Crystal record: W7Ni (Im-3m)

This crystal was modelled from V7Ni (Im-3m; itself a constructed crystal) by replacing V by Ta, then replacing Ta by W.

Structure relaxed by PBEsol in our DFT code. Relaxed separately: the hybrid HSE06 (our DFT code), the machine-learned potential PET-OMat-S and r2SCAN (GPAW).

Computing times, on virtual CPUs of a shared AMD EPYC server
Method | k-points | One run
PBEsol (our DFT code) | 8×8×8 | 20 s on 1 CPU
r2SCAN (GPAW) | 8×8×8 | not given
TASK (VASP) | 8×8×8 | not given
HSE06 (our DFT code) | 7×7×7 | 39 s on 6 CPUs
PET-OMat-S | n/a | under 1 s on 1 CPU
PBEsol+DMFT (w2dynamics) | 12×12×12 | not given
One run is the wall time to compute the 8-atom cell from scratch, at fixed geometry with those k-points, plus any analysis of its bands, orbitals and charges, which differs between methods. DMFT's k-points and times are for primitive cells, which can have fewer atoms, and one run covers its bands and all the iterations of its loop.

The properties listed below are for a state with no moment on Ni. HSE06 tends to make a metal's bands too wide and its moments too large, so a GGA is often nearer to measurement. The density of states is a broadened average over interpolated bands, and can be 20% or more from the value at the Fermi level itself.

Property | PBEsol | HSE06 | PET-OMat-S | r2SCAN
Formation energy (eV/atom) | 0.116 | 0.159 | 0.117 | 0.135
Volume per atom (Å³) | 15.15 | 15.28 | 15.63 | 15.41
Bulk modulus (GPa) | 307 | n/a | 273 | n/a
Density of states at E_F (states/eV per atom) | 0.68 | 0.30 | n/a | 0.58
Shear modulus (GPa) | 131 | n/a | 115 | n/a
Debye temperature from elasticity (K) | 359 | n/a | 339 | n/a
Highest phonon at Γ (cm⁻¹) | 226 | 229 | 218 | n/a

It has no band gap in PBEsol, and the states at the Fermi level are mainly W d. It has none in HSE06 either. Dynamical mean-field theory (PBEsol+DMFT in w2dynamics; U = 8.5 eV and J = 0.93 eV on Ni d) describes the paramagnet at 600 K. Such results depend on U and J. The paramagnet is a Fermi liquid. It has a mass enhancement of 1.1 and no large unscreened d moment.

At 0 K, PBEsol finds it unstable, with imaginary vibration at the zone centre (down to 64i cm⁻¹), though HSE06 finds no imaginary vibration at the zone centre. In PBEsol it is unstable against its elements.

The crystal is cubic (Im-3m). Its primitive cell in fractional coordinates:
a, b, c = 5.4, 5.4, 5.4 Å; α, β, γ = 109.47°, 109.47°, 109.47°
W 0 0.5 0.5
W 0.5 0 0.5
W 0.5 0.5 0
W 0.5 0.5 0.5
W 0.5 0 0
W 0 0 0.5
W 0 0.5 0
Ni 0 0 0